Relaxed structures from a DFT study of interstitial N at the coincidence interface of NiAl(110) with two sheets of graphene

They can include metastable forms and reference structures, such as a clean host or a free molecule. Learned potentials proposed many of the starting structures, and made any amorphous part.

A periodic cell (Al54C80NNi54), relaxed in r2SCAN+rVV10 with the first 58 atoms held:
189
Lattice="8.5725 0 0 0 12.1234 0 -4.1205 0 20.717" pbc="T T T"
C -2.242 1.199 15.523
C -0.816 1.199 15.523
C 2.044 1.199 15.521
C 3.47 1.199 15.521
C -2.959 2.412 15.52
C -0.099 2.412 15.523
C 1.327 2.412 15.523
C 4.187 2.412 15.52
C -2.242 3.624 15.518
C -0.817 3.624 15.521
C 2.045 3.624 15.52
C 3.47 3.624 15.517
C -2.959 4.836 15.518
C -0.098 4.836 15.52
C 1.327 4.836 15.518
C 4.188 4.836 15.517
C -2.242 6.049 15.521
C -0.816 6.049 15.519
C 2.044 6.049 15.517
C 3.47 6.049 15.518
C -2.959 7.262 15.518
C -0.098 7.261 15.52
C 1.327 7.261 15.518
C 4.188 7.262 15.517
C -2.242 8.473 15.518
C -0.817 8.473 15.521
C 2.045 8.473 15.52
C 3.47 8.473 15.517
C -2.959 9.685 15.52
C -0.099 9.686 15.523
C 1.327 9.686 15.523
C 4.187 9.686 15.52
C -2.242 10.898 15.523
C -0.816 10.898 15.523
C 2.044 10.899 15.521
C 3.47 10.899 15.521
C -2.96 12.11 15.522
C -0.098 12.11 15.523
C 1.327 12.11 15.521
C 4.188 12.11 15.52
Al -2.02 2.006 19.077
Al 0.838 2.009 19.075
Al 3.696 2.007 19.075
Al -2.019 6.049 19.073
Al 0.839 6.049 19.079
Al 3.695 6.049 19.073
Al -2.02 10.091 19.077
Al 0.838 10.088 19.075
Al 3.696 10.09 19.075
Ni -3.449 4.03 19.255
Ni -0.593 4.028 19.253
Ni 2.267 4.027 19.254
Ni -3.449 8.068 19.255
Ni -0.593 8.07 19.253
Ni 2.267 8.07 19.254
Ni -3.45 12.11 19.255
Ni -0.588 12.11 19.254
Ni 2.263 12.11 19.255
Al 2.099 8.071 0.45
Al 4.959 8.07 0.449
Al 2.099 12.109 0.449
Ni 0.675 2.01 0.475
Ni 3.53 2.003 0.476
Ni 6.383 2.01 0.475
Al 2.105 4.028 0.454
Al 4.953 4.028 0.453
Al 7.815 4.028 0.456
Ni 0.675 6.046 0.474
Ni 6.384 6.046 0.475
Ni 3.528 6.053 0.476
Al 7.815 8.067 0.451
Ni 0.668 10.09 0.474
Ni 3.53 10.089 0.471
Ni 6.39 10.089 0.474
Al 4.959 12.109 0.451
Al 7.815 12.113 0.451
Al 2.108 2.007 2.489
Al 4.949 2.007 2.489
Al 7.815 2.01 2.479
Ni 0.687 4.028 2.472
Ni 3.529 4.028 2.486
Ni 6.371 4.028 2.471
Al 2.108 6.048 2.489
Al 4.949 6.048 2.488
Al 7.815 6.045 2.478
Ni 0.673 8.066 2.465
Ni 3.529 8.074 2.461
Ni 6.385 8.066 2.465
Al 2.095 10.09 2.48
Al 4.963 10.089 2.48
Al 7.815 10.089 2.486
Ni 0.673 12.113 2.465
Ni 3.529 12.105 2.462
Ni 6.385 12.113 2.466
Ni 0.682 2.01 4.496
Ni 3.529 2.001 4.536
Ni 6.375 2.009 4.495
Al -0.758 4.028 4.472
Al 2.119 4.027 4.537
Al 4.939 4.028 4.537
Ni 0.682 6.046 4.495
Ni 6.374 6.046 4.495
Ni 3.529 6.054 4.536
Al -0.757 8.069 4.49
Al 2.101 8.071 4.498
Al 4.956 8.072 4.498
Ni 0.672 10.089 4.52
Ni 3.529 10.089 4.483
Ni 6.386 10.089 4.521
Al -0.757 12.11 4.49
Al 2.101 12.107 4.498
Al 4.956 12.107 4.498
Ni 3.528 0.015 6.519
Al -0.758 1.99 6.471
Al 2.079 2.005 6.538
Al 4.979 2.005 6.537
Ni 0.63 4.028 6.504
Ni 6.426 4.027 6.506
Al 2.078 6.05 6.538
Al 4.978 6.05 6.538
Al -0.758 6.064 6.469
Ni 3.529 8.04 6.518
Ni 0.668 8.077 6.51
Ni 6.389 8.078 6.51
Al -0.757 10.089 6.54
Al 2.118 10.089 6.518
Al 4.939 10.089 6.518
Ni 0.669 12.101 6.511
Ni 6.389 12.101 6.51
Ni 3.529 4.027 6.637
Ni 0.583 1.954 8.415
Ni 6.474 1.958 8.415
Ni 0.58 6.099 8.416
Ni 6.475 6.099 8.413
Ni 0.713 10.089 8.443
Ni 3.527 10.09 8.441
Ni 6.346 10.087 8.442
Ni 3.529 2.069 8.463
Ni 3.53 5.985 8.464
Al 2.111 0.003 8.613
Al 4.948 0.002 8.611
Al -0.757 8.132 8.639
Al 2.111 8.05 8.609
Al 4.946 8.053 8.611
Al -0.76 12.047 8.636
Al -0.758 4.026 8.674
Al 1.765 4.029 8.687
Al 5.29 4.027 8.696
N 3.527 4.027 8.92
C -1.551 0.011 12.181
C 1.31 0.011 12.178
C 2.735 0.011 12.175
C 5.596 0.011 12.18
C -0.832 1.224 12.182
C 0.592 1.224 12.178
C 3.454 1.224 12.173
C 4.878 1.223 12.175
C -1.551 2.435 12.179
C 1.311 2.436 12.177
C 2.735 2.436 12.175
C 5.597 2.435 12.174
C -0.833 3.648 12.178
C 0.592 3.648 12.177
C 3.453 3.648 12.174
C 4.878 3.648 12.169
C -1.551 4.861 12.176
C 1.311 4.861 12.173
C 2.735 4.86 12.171
C 5.597 4.861 12.169
C -0.832 6.073 12.179
C 0.591 6.073 12.174
C 3.454 6.073 12.167
C 4.878 6.073 12.168
C -1.551 7.285 12.175
C 1.31 7.285 12.174
C 2.735 7.285 12.17
C 5.597 7.285 12.172
C -0.833 8.498 12.176
C 0.592 8.498 12.177
C 3.453 8.498 12.175
C 4.878 8.498 12.174
C -1.552 9.71 12.18
C 1.311 9.71 12.179
C 2.735 9.71 12.178
C 5.597 9.71 12.18
C -0.833 10.922 12.182
C 0.592 10.922 12.18
C 3.454 10.922 12.178
C 4.878 10.922 12.181

A periodic cell (Al54C80NNi54), relaxed in r2SCAN+rVV10 with the first 58 atoms held:
189
Lattice="8.5725 0 0 0 12.1234 0 -4.1205 0 20.717" pbc="T T T"
C -2.242 1.199 15.523
C -0.816 1.199 15.523
C 2.044 1.199 15.521
C 3.47 1.199 15.521
C -2.959 2.412 15.52
C -0.099 2.412 15.523
C 1.327 2.412 15.523
C 4.187 2.412 15.52
C -2.242 3.624 15.518
C -0.817 3.624 15.521
C 2.045 3.624 15.52
C 3.47 3.624 15.517
C -2.959 4.836 15.518
C -0.098 4.836 15.52
C 1.327 4.836 15.518
C 4.188 4.836 15.517
C -2.242 6.049 15.521
C -0.816 6.049 15.519
C 2.044 6.049 15.517
C 3.47 6.049 15.518
C -2.959 7.262 15.518
C -0.098 7.261 15.52
C 1.327 7.261 15.518
C 4.188 7.262 15.517
C -2.242 8.473 15.518
C -0.817 8.473 15.521
C 2.045 8.473 15.52
C 3.47 8.473 15.517
C -2.959 9.685 15.52
C -0.099 9.686 15.523
C 1.327 9.686 15.523
C 4.187 9.686 15.52
C -2.242 10.898 15.523
C -0.816 10.898 15.523
C 2.044 10.899 15.521
C 3.47 10.899 15.521
C -2.96 12.11 15.522
C -0.098 12.11 15.523
C 1.327 12.11 15.521
C 4.188 12.11 15.52
Al -2.02 2.006 19.077
Al 0.838 2.009 19.075
Al 3.696 2.007 19.075
Al -2.019 6.049 19.073
Al 0.839 6.049 19.079
Al 3.695 6.049 19.073
Al -2.02 10.091 19.077
Al 0.838 10.088 19.075
Al 3.696 10.09 19.075
Ni -3.449 4.03 19.255
Ni -0.593 4.028 19.253
Ni 2.267 4.027 19.254
Ni -3.449 8.068 19.255
Ni -0.593 8.07 19.253
Ni 2.267 8.07 19.254
Ni -3.45 12.11 19.255
Ni -0.588 12.11 19.254
Ni 2.263 12.11 19.255
Al 2.102 8.071 0.45
Al 7.814 8.071 0.45
Al 2.102 12.109 0.449
Al 7.814 12.109 0.45
Ni 0.672 2.003 0.476
Ni 3.526 2.01 0.475
Ni 6.39 2.01 0.475
Al 2.096 4.028 0.454
Al 4.958 4.028 0.455
Al 7.82 4.028 0.454
Ni 3.525 6.046 0.475
Ni 6.391 6.046 0.475
Ni 0.672 6.053 0.476
Al 4.958 8.066 0.45
Ni 0.672 10.09 0.471
Ni 3.533 10.09 0.474
Ni 6.383 10.089 0.474
Al 4.958 12.113 0.452
Al 2.093 2.008 2.489
Al 4.958 2.011 2.479
Al 7.824 2.008 2.489
Ni 0.672 4.028 2.486
Ni 3.514 4.028 2.472
Ni 6.402 4.028 2.472
Al 2.092 6.048 2.489
Al 4.958 6.045 2.478
Al 7.824 6.048 2.489
Ni 0.672 8.075 2.461
Ni 3.528 8.066 2.465
Ni 6.388 8.066 2.465
Al 2.106 10.09 2.48
Al 4.958 10.09 2.486
Al 7.81 10.09 2.48
Ni 0.672 12.105 2.461
Ni 3.528 12.113 2.465
Ni 6.389 12.113 2.466
Ni 0.672 2.001 4.536
Ni 3.519 2.01 4.495
Ni 6.399 2.01 4.496
Al -0.737 4.028 4.538
Al 2.082 4.028 4.538
Al 4.959 4.028 4.472
Ni 3.518 6.046 4.496
Ni 6.398 6.046 4.495
Ni 0.672 6.055 4.536
Al -0.756 8.072 4.498
Al 2.1 8.072 4.498
Al 4.959 8.069 4.49
Ni 0.672 10.09 4.483
Ni 3.529 10.089 4.52
Ni 6.388 10.09 4.521
Al -0.755 12.107 4.498
Al 2.1 12.108 4.498
Al 4.958 12.11 4.49
Ni 0.673 0.016 6.518
Al -0.778 2.006 6.538
Al 2.123 2.006 6.537
Al 4.958 1.991 6.471
Ni 3.57 4.028 6.505
Ni 6.348 4.028 6.507
Al -0.778 6.05 6.537
Al 2.122 6.05 6.538
Al 4.959 6.065 6.47
Ni 0.672 8.04 6.517
Ni 3.533 8.078 6.51
Ni 6.384 8.078 6.51
Al -0.738 10.09 6.518
Al 2.083 10.09 6.518
Al 4.958 10.09 6.539
Ni 3.532 12.101 6.51
Ni 6.384 12.101 6.51
Ni 0.672 4.028 6.642
Ni 3.617 1.955 8.415
Ni 6.299 1.958 8.415
Ni 3.62 6.1 8.416
Ni 6.3 6.099 8.413
Ni 0.674 10.09 8.441
Ni 3.489 10.09 8.443
Ni 6.427 10.088 8.442
Ni 0.674 2.067 8.462
Ni 0.669 5.988 8.463
Al -0.747 0.003 8.609
Al 2.091 0.003 8.613
Al -0.746 8.054 8.612
Al 2.09 8.052 8.608
Al 4.959 8.132 8.64
Al 4.96 12.048 8.637
Al -1.092 4.029 8.7
Al 2.438 4.029 8.692
Al 4.959 4.027 8.674
N 0.674 4.027 8.907
C -0.833 1.198 12.176
C 0.592 1.199 12.173
C 3.454 1.199 12.177
C 4.878 1.199 12.18
C -1.552 2.41 12.173
C 1.311 2.411 12.173
C 2.735 2.411 12.174
C 5.597 2.41 12.178
C -0.832 3.623 12.168
C 0.592 3.623 12.172
C 3.453 3.623 12.174
C 4.878 3.623 12.175
C -1.551 4.836 12.168
C 1.31 4.836 12.17
C 2.735 4.836 12.169
C 5.596 4.836 12.175
C -0.832 6.048 12.169
C 0.592 6.048 12.166
C 3.454 6.049 12.172
C 4.878 6.048 12.177
C -1.551 7.26 12.173
C 1.311 7.261 12.171
C 2.735 7.261 12.173
C 5.597 7.26 12.176
C -0.833 8.473 12.175
C 0.592 8.473 12.175
C 3.454 8.473 12.178
C 4.878 8.473 12.177
C -1.552 9.685 12.181
C 1.311 9.685 12.179
C 2.735 9.685 12.18
C 5.597 9.686 12.181
C -0.832 10.897 12.182
C 0.592 10.897 12.179
C 3.454 10.897 12.18
C 4.878 10.897 12.182
C -1.551 12.109 12.18
C 1.31 12.109 12.175
C 2.735 12.11 12.176
C 5.597 12.11 12.181

A periodic cell (Al54C80NNi54), relaxed in r2SCAN+rVV10 with the first 58 atoms held:
189
Lattice="8.5725 0 0 0 12.1234 0 -4.1205 0 20.717" pbc="T T T"
C -2.242 1.199 15.523
C -0.816 1.199 15.523
C 2.044 1.199 15.521
C 3.47 1.199 15.521
C -2.959 2.412 15.52
C -0.099 2.412 15.523
C 1.327 2.412 15.523
C 4.187 2.412 15.52
C -2.242 3.624 15.518
C -0.817 3.624 15.521
C 2.045 3.624 15.52
C 3.47 3.624 15.517
C -2.959 4.836 15.518
C -0.098 4.836 15.52
C 1.327 4.836 15.518
C 4.188 4.836 15.517
C -2.242 6.049 15.521
C -0.816 6.049 15.519
C 2.044 6.049 15.517
C 3.47 6.049 15.518
C -2.959 7.262 15.518
C -0.098 7.261 15.52
C 1.327 7.261 15.518
C 4.188 7.262 15.517
C -2.242 8.473 15.518
C -0.817 8.473 15.521
C 2.045 8.473 15.52
C 3.47 8.473 15.517
C -2.959 9.685 15.52
C -0.099 9.686 15.523
C 1.327 9.686 15.523
C 4.187 9.686 15.52
C -2.242 10.898 15.523
C -0.816 10.898 15.523
C 2.044 10.899 15.521
C 3.47 10.899 15.521
C -2.96 12.11 15.522
C -0.098 12.11 15.523
C 1.327 12.11 15.521
C 4.188 12.11 15.52
Al -2.02 2.006 19.077
Al 0.838 2.009 19.075
Al 3.696 2.007 19.075
Al -2.019 6.049 19.073
Al 0.839 6.049 19.079
Al 3.695 6.049 19.073
Al -2.02 10.091 19.077
Al 0.838 10.088 19.075
Al 3.696 10.09 19.075
Ni -3.449 4.03 19.255
Ni -0.593 4.028 19.253
Ni 2.267 4.027 19.254
Ni -3.449 8.068 19.255
Ni -0.593 8.07 19.253
Ni 2.267 8.07 19.254
Ni -3.45 12.11 19.255
Ni -0.588 12.11 19.254
Ni 2.263 12.11 19.255
Al 2.099 4.027 0.45
Al 4.959 4.027 0.449
Al 2.099 12.112 0.449
Ni 0.668 2.007 0.474
Ni 3.529 2.008 0.471
Ni 6.39 2.008 0.474
Al 7.815 4.031 0.451
Ni 3.528 6.045 0.476
Ni 0.675 6.051 0.475
Ni 6.384 6.051 0.475
Al 2.105 8.07 0.454
Al 4.953 8.069 0.453
Al 7.815 8.069 0.456
Ni 0.675 10.088 0.475
Ni 3.53 10.094 0.476
Ni 6.383 10.087 0.475
Al 4.959 12.112 0.451
Al 7.815 12.108 0.451
Al 2.095 2.008 2.48
Al 4.963 2.008 2.48
Al 7.815 2.008 2.486
Ni 0.673 4.031 2.465
Ni 3.529 4.023 2.461
Ni 6.385 4.032 2.465
Al 2.108 6.049 2.489
Al 4.949 6.049 2.488
Al 7.815 6.052 2.478
Ni 0.687 8.07 2.472
Ni 3.529 8.07 2.486
Ni 6.371 8.069 2.471
Al 2.108 10.09 2.489
Al 4.949 10.09 2.489
Al 7.815 10.087 2.479
Ni 0.673 12.108 2.465
Ni 3.529 12.116 2.462
Ni 6.385 12.108 2.466
Ni 0.672 2.009 4.52
Ni 3.529 2.008 4.483
Ni 6.386 2.008 4.52
Al -0.758 4.029 4.49
Al 2.101 4.026 4.498
Al 4.956 4.026 4.498
Ni 3.528 6.043 4.536
Ni 0.683 6.052 4.496
Ni 6.375 6.051 4.495
Al -0.758 8.07 4.472
Al 2.119 8.07 4.537
Al 4.938 8.07 4.538
Ni 0.682 10.088 4.495
Ni 3.529 10.097 4.536
Ni 6.375 10.088 4.496
Al -0.757 12.111 4.49
Al 2.101 12.114 4.498
Al 4.956 12.114 4.498
Al -0.757 2.009 6.54
Al 2.118 2.008 6.518
Al 4.939 2.009 6.518
Ni 0.668 4.02 6.51
Ni 6.389 4.02 6.51
Ni 3.529 4.058 6.518
Al -0.758 6.033 6.469
Al 2.079 6.048 6.538
Al 4.979 6.048 6.537
Ni 0.63 8.07 6.505
Ni 6.425 8.07 6.506
Al -0.757 10.107 6.471
Al 2.078 10.092 6.537
Al 4.979 10.092 6.538
Ni 0.668 12.12 6.51
Ni 3.528 12.082 6.519
Ni 6.389 12.12 6.51
Ni 3.529 8.07 6.639
Ni 0.712 2.008 8.443
Ni 3.527 2.008 8.441
Ni 6.346 2.01 8.442
Ni 0.58 5.998 8.416
Ni 6.474 5.999 8.413
Ni 0.584 10.143 8.415
Ni 6.474 10.14 8.415
Ni 3.531 6.112 8.464
Ni 3.527 10.03 8.463
Al -0.759 0.05 8.636
Al -0.758 3.966 8.64
Al 2.111 4.047 8.608
Al 4.947 4.045 8.612
Al 2.11 12.095 8.613
Al 4.948 12.095 8.61
Al -0.758 8.072 8.674
Al 1.764 8.069 8.688
Al 5.291 8.069 8.697
N 3.527 8.071 8.915
C -1.582 0.003 12.182
C 1.279 0.004 12.179
C 2.704 0.004 12.175
C 5.565 0.004 12.18
C -0.864 1.216 12.183
C 0.56 1.216 12.18
C 3.422 1.216 12.179
C 4.847 1.216 12.181
C -1.583 2.428 12.18
C 1.279 2.428 12.179
C 2.703 2.428 12.179
C 5.566 2.428 12.181
C -0.864 3.64 12.177
C 0.561 3.64 12.178
C 3.422 3.64 12.175
C 4.847 3.64 12.174
C -1.582 4.853 12.176
C 1.279 4.853 12.174
C 2.703 4.853 12.17
C 5.566 4.853 12.172
C -0.863 6.065 12.179
C 0.56 6.064 12.174
C 3.423 6.065 12.167
C 4.846 6.065 12.168
C -1.582 7.277 12.176
C 1.28 7.277 12.173
C 2.704 7.278 12.171
C 5.566 7.277 12.169
C -0.864 8.49 12.179
C 0.561 8.49 12.178
C 3.422 8.49 12.174
C 4.847 8.49 12.169
C -1.583 9.703 12.18
C 1.279 9.703 12.178
C 2.704 9.702 12.175
C 5.566 9.703 12.175
C -0.864 10.914 12.182
C 0.56 10.914 12.179
C 3.422 10.914 12.174
C 4.847 10.915 12.176

A periodic cell (Al54C80Ni54), relaxed in r2SCAN+rVV10 with the first 58 atoms held:
188
Lattice="8.5725 0 0 0 12.1234 0 -4.1205 0 20.717" pbc="T T T"
C -2.242 1.199 15.523
C -0.816 1.199 15.523
C 2.044 1.199 15.521
C 3.47 1.199 15.521
C -2.959 2.412 15.52
C -0.099 2.412 15.523
C 1.327 2.412 15.523
C 4.187 2.412 15.52
C -2.242 3.624 15.518
C -0.817 3.624 15.521
C 2.045 3.624 15.52
C 3.47 3.624 15.517
C -2.959 4.836 15.518
C -0.098 4.836 15.52
C 1.327 4.836 15.518
C 4.188 4.836 15.517
C -2.242 6.049 15.521
C -0.816 6.049 15.519
C 2.044 6.049 15.517
C 3.47 6.049 15.518
C -2.959 7.262 15.518
C -0.098 7.261 15.52
C 1.327 7.261 15.518
C 4.188 7.262 15.517
C -2.242 8.473 15.518
C -0.817 8.473 15.521
C 2.045 8.473 15.52
C 3.47 8.473 15.517
C -2.959 9.685 15.52
C -0.099 9.686 15.523
C 1.327 9.686 15.523
C 4.187 9.686 15.52
C -2.242 10.898 15.523
C -0.816 10.898 15.523
C 2.044 10.899 15.521
C 3.47 10.899 15.521
C -2.96 12.11 15.522
C -0.098 12.11 15.523
C 1.327 12.11 15.521
C 4.188 12.11 15.52
Al -2.02 2.006 19.077
Al 0.838 2.009 19.075
Al 3.696 2.007 19.075
Al -2.019 6.049 19.073
Al 0.839 6.049 19.079
Al 3.695 6.049 19.073
Al -2.02 10.091 19.077
Al 0.838 10.088 19.075
Al 3.696 10.09 19.075
Ni -3.449 4.03 19.255
Ni -0.593 4.028 19.253
Ni 2.267 4.027 19.254
Ni -3.449 8.068 19.255
Ni -0.593 8.07 19.253
Ni 2.267 8.07 19.254
Ni -3.45 12.11 19.255
Ni -0.588 12.11 19.254
Ni 2.263 12.11 19.255
Ni 0.672 2.007 0.474
Ni 3.53 2.008 0.474
Ni 6.387 2.008 0.474
Al 2.101 4.028 0.451
Al 4.958 4.028 0.45
Al 7.816 4.028 0.451
Ni 0.672 6.049 0.474
Ni 3.529 6.049 0.474
Ni 6.388 6.049 0.474
Al 2.101 8.069 0.451
Al 4.958 8.069 0.451
Al 7.816 8.069 0.451
Ni 0.672 10.09 0.474
Ni 3.53 10.09 0.475
Ni 6.387 10.089 0.474
Al 2.101 12.11 0.451
Al 4.958 12.11 0.453
Al 7.815 12.11 0.451
Al 2.101 2.007 2.485
Al 4.958 2.008 2.485
Al 7.815 2.008 2.485
Ni 0.672 4.028 2.467
Ni 3.529 4.028 2.467
Ni 6.387 4.028 2.467
Al 2.1 6.049 2.485
Al 4.958 6.049 2.485
Al 7.816 6.049 2.485
Ni 0.672 8.069 2.467
Ni 3.529 8.069 2.467
Ni 6.387 8.069 2.467
Al 2.101 10.09 2.485
Al 4.958 10.09 2.486
Al 7.815 10.09 2.485
Ni 0.672 12.11 2.467
Ni 3.529 12.11 2.467
Ni 6.387 12.11 2.468
Ni 0.672 2.008 4.515
Ni 3.529 2.008 4.515
Ni 6.387 2.007 4.516
Al -0.757 4.028 4.497
Al 2.101 4.028 4.497
Al 4.958 4.028 4.497
Ni 0.672 6.049 4.516
Ni 3.529 6.049 4.515
Ni 6.387 6.049 4.515
Al -0.757 8.069 4.497
Al 2.1 8.069 4.497
Al 4.958 8.069 4.497
Ni 0.672 10.09 4.515
Ni 3.529 10.09 4.516
Ni 6.387 10.09 4.516
Al -0.757 12.11 4.498
Al 2.1 12.11 4.497
Al 4.958 12.11 4.498
Al -0.756 2.007 6.531
Al 2.1 2.008 6.531
Al 4.958 2.007 6.531
Ni 0.671 4.028 6.509
Ni 3.53 4.028 6.508
Ni 6.387 4.028 6.509
Al -0.757 6.049 6.531
Al 2.1 6.049 6.532
Al 4.958 6.049 6.53
Ni 0.671 8.069 6.509
Ni 3.53 8.069 6.508
Ni 6.387 8.069 6.509
Al -0.756 10.09 6.532
Al 2.1 10.09 6.531
Al 4.958 10.09 6.532
Ni 0.672 12.11 6.509
Ni 3.529 12.11 6.509
Ni 6.387 12.11 6.509
Ni 0.673 2.007 8.445
Ni 3.528 2.007 8.445
Ni 6.387 2.009 8.444
Ni 0.669 6.049 8.446
Ni 3.533 6.049 8.445
Ni 6.387 6.048 8.443
Ni 0.674 10.09 8.445
Ni 3.527 10.091 8.445
Ni 6.387 10.088 8.444
Al -0.757 4.027 8.627
Al 2.101 4.03 8.622
Al 4.958 4.027 8.627
Al -0.757 8.07 8.626
Al 2.101 8.067 8.623
Al 4.958 8.07 8.627
Al -0.758 12.11 8.624
Al 2.1 12.111 8.628
Al 4.959 12.11 8.624
C -1.511 0.026 12.184
C 1.35 0.026 12.181
C 2.775 0.026 12.18
C 5.636 0.026 12.184
C -0.793 1.239 12.185
C 0.631 1.239 12.182
C 3.494 1.239 12.182
C 4.918 1.239 12.184
C -1.512 2.45 12.183
C 1.35 2.451 12.182
C 2.774 2.451 12.182
C 5.637 2.45 12.183
C -0.793 3.663 12.181
C 0.632 3.663 12.181
C 3.493 3.663 12.181
C 4.918 3.663 12.18
C -1.512 4.876 12.182
C 1.35 4.876 12.179
C 2.775 4.876 12.179
C 5.636 4.876 12.182
C -0.793 6.088 12.183
C 0.631 6.088 12.179
C 3.494 6.088 12.179
C 4.917 6.088 12.183
C -1.512 7.3 12.182
C 1.35 7.3 12.179
C 2.775 7.3 12.179
C 5.636 7.3 12.182
C -0.793 8.513 12.181
C 0.632 8.513 12.181
C 3.493 8.513 12.181
C 4.918 8.513 12.18
C -1.512 9.725 12.183
C 1.35 9.725 12.182
C 2.774 9.725 12.182
C 5.637 9.725 12.184
C -0.793 10.937 12.184
C 0.631 10.937 12.182
C 3.493 10.937 12.182
C 4.918 10.937 12.184

A slab (Al54C80NNi54), relaxed in r2SCAN+rVV10 with the first 58 atoms held:
189
Lattice="8.5725 0 0 0 12.1234 0 0 0 30.2" pbc="T T F"
C 2.044 1.199 9.864
C 3.47 1.199 9.864
C 6.331 1.199 9.865
C 7.757 1.199 9.866
C 1.327 2.412 9.865
C 4.187 2.412 9.863
C 5.614 2.412 9.862
C 8.474 2.412 9.865
C 2.045 3.624 9.863
C 3.47 3.624 9.86
C 6.331 3.624 9.861
C 7.756 3.624 9.864
C 1.327 4.836 9.861
C 4.188 4.836 9.86
C 5.614 4.836 9.861
C 8.475 4.836 9.862
C 2.044 6.049 9.86
C 3.47 6.049 9.861
C 6.331 6.049 9.863
C 7.757 6.049 9.862
C 1.327 7.261 9.861
C 4.188 7.262 9.86
C 5.614 7.262 9.861
C 8.475 7.261 9.862
C 2.045 8.473 9.863
C 3.47 8.473 9.86
C 6.331 8.473 9.861
C 7.756 8.473 9.864
C 1.327 9.686 9.865
C 4.187 9.686 9.863
C 5.614 9.685 9.862
C 8.474 9.686 9.865
C 2.044 10.899 9.864
C 3.47 10.899 9.864
C 6.331 10.898 9.865
C 7.757 10.898 9.866
C 1.327 12.11 9.864
C 4.188 12.11 9.863
C 5.613 12.11 9.865
C 8.475 12.11 9.866
Al 0.838 2.009 13.417
Al 3.696 2.007 13.418
Al 6.553 2.006 13.42
Al 0.839 6.049 13.422
Al 3.695 6.049 13.416
Al 6.554 6.049 13.416
Al 0.838 10.088 13.417
Al 3.696 10.09 13.418
Al 6.553 10.091 13.42
Ni 2.267 4.027 13.597
Ni 5.124 4.03 13.598
Ni 7.98 4.028 13.596
Ni 2.267 8.07 13.597
Ni 5.124 8.068 13.598
Ni 7.98 8.07 13.596
Ni 2.263 12.11 13.598
Ni 5.123 12.11 13.597
Ni 7.985 12.11 13.596
C 0.69 1.142 6.494
C 3.551 1.142 6.494
C 4.976 1.142 6.494
C 7.837 1.142 6.494
C 1.408 2.354 6.493
C 2.833 2.354 6.493
C 5.694 2.354 6.493
C 7.119 2.354 6.493
C 0.69 3.567 6.492
C 3.551 3.567 6.492
C 4.976 3.567 6.492
C 7.837 3.567 6.493
C 1.408 4.779 6.492
C 2.833 4.779 6.492
C 5.694 4.779 6.492
C 7.119 4.779 6.492
C 0.69 5.991 6.492
C 3.551 5.991 6.492
C 4.976 5.991 6.492
C 7.837 5.991 6.492
C 1.408 7.204 6.492
C 2.833 7.204 6.492
C 5.694 7.204 6.492
C 7.119 7.204 6.492
C 0.69 8.416 6.492
C 3.551 8.416 6.492
C 4.976 8.416 6.492
C 7.837 8.416 6.492
C 1.408 9.628 6.493
C 2.833 9.628 6.493
C 5.694 9.628 6.493
C 7.119 9.628 6.493
C 0.69 10.841 6.494
C 3.551 10.841 6.494
C 4.976 10.841 6.494
C 7.837 10.841 6.494
C 1.408 12.053 6.494
C 2.833 12.053 6.494
C 5.694 12.053 6.494
C 7.119 12.053 6.494
Ni 2.268 2.006 15.534
Ni 5.124 2.011 15.533
Ni 7.98 2.006 15.533
Al 0.837 4.026 15.508
Al 3.693 4.029 15.51
Al 6.555 4.028 15.51
Ni 2.264 6.049 15.535
Ni 5.124 6.049 15.532
Ni 7.984 6.049 15.535
Al 0.837 8.072 15.508
Al 3.693 8.069 15.51
Al 6.555 8.069 15.51
Ni 2.268 10.092 15.533
Ni 5.124 10.086 15.533
Ni 7.98 10.092 15.534
Al 0.837 12.111 15.514
Al 3.698 12.11 15.515
Al 6.549 12.111 15.514
Al 0.838 2.004 17.539
Al 3.698 2.008 17.543
Al 6.549 2.008 17.543
Ni 2.259 4.028 17.524
Ni 5.124 4.034 17.518
Ni 7.988 4.028 17.524
Al 3.682 6.049 17.54
Al 6.566 6.049 17.54
Ni 2.259 8.07 17.524
Ni 5.124 8.064 17.518
Ni 7.988 8.07 17.524
Al 0.837 10.094 17.539
Al 3.698 10.09 17.543
Al 6.55 10.09 17.543
Ni 2.272 12.111 17.534
Ni 5.124 12.111 17.541
Ni 7.975 12.111 17.534
Al 0.837 6.049 17.55
Al 3.686 4.024 19.545
Al 6.561 4.024 19.545
Ni 5.124 6.049 19.518
Al 3.687 8.074 19.545
Al 6.561 8.074 19.545
Ni 2.262 2.001 19.558
Ni 5.123 2.005 19.577
Ni 7.986 2.002 19.558
Al 0.838 4.026 19.571
Ni 2.242 6.049 19.599
Ni 8.005 6.049 19.599
Al 0.837 8.073 19.571
Ni 2.261 10.097 19.558
Ni 5.124 10.093 19.577
Ni 7.985 10.097 19.558
Al 0.837 12.111 19.554
Al 3.695 12.11 19.57
Al 6.553 12.111 19.57
Ni 5.124 4.001 21.529
Al 3.733 6.05 21.515
Al 6.514 6.049 21.515
Ni 5.124 8.098 21.529
Al 0.837 2.017 21.57
Al 3.684 1.997 21.585
Al 6.564 1.998 21.584
Ni 2.265 4.034 21.588
Ni 7.983 4.033 21.586
Ni 2.264 8.066 21.586
Ni 7.983 8.065 21.588
Al 0.838 10.081 21.57
Al 3.684 10.101 21.584
Al 6.564 10.102 21.585
Ni 2.245 12.111 21.59
Ni 5.124 12.111 21.595
Ni 8.003 12.111 21.59
Al 0.837 6.049 21.685
Ni 2.229 2.044 23.504
Ni 5.125 1.954 23.491
Ni 8.018 2.043 23.504
Ni 5.124 6.049 23.463
Ni 2.229 10.056 23.504
Ni 5.122 10.145 23.491
Ni 8.019 10.055 23.504
Ni 2.63 6.047 23.552
Ni 7.618 6.052 23.552
Al 3.765 3.955 23.685
Al 6.485 3.957 23.683
Al 0.835 4.104 23.7
Al 0.84 7.995 23.7
Al 3.762 8.142 23.684
Al 6.483 8.143 23.685
Al 0.837 12.111 23.726
Al 3.655 12.112 23.694
Al 6.592 12.11 23.694
N 0.837 6.049 23.971
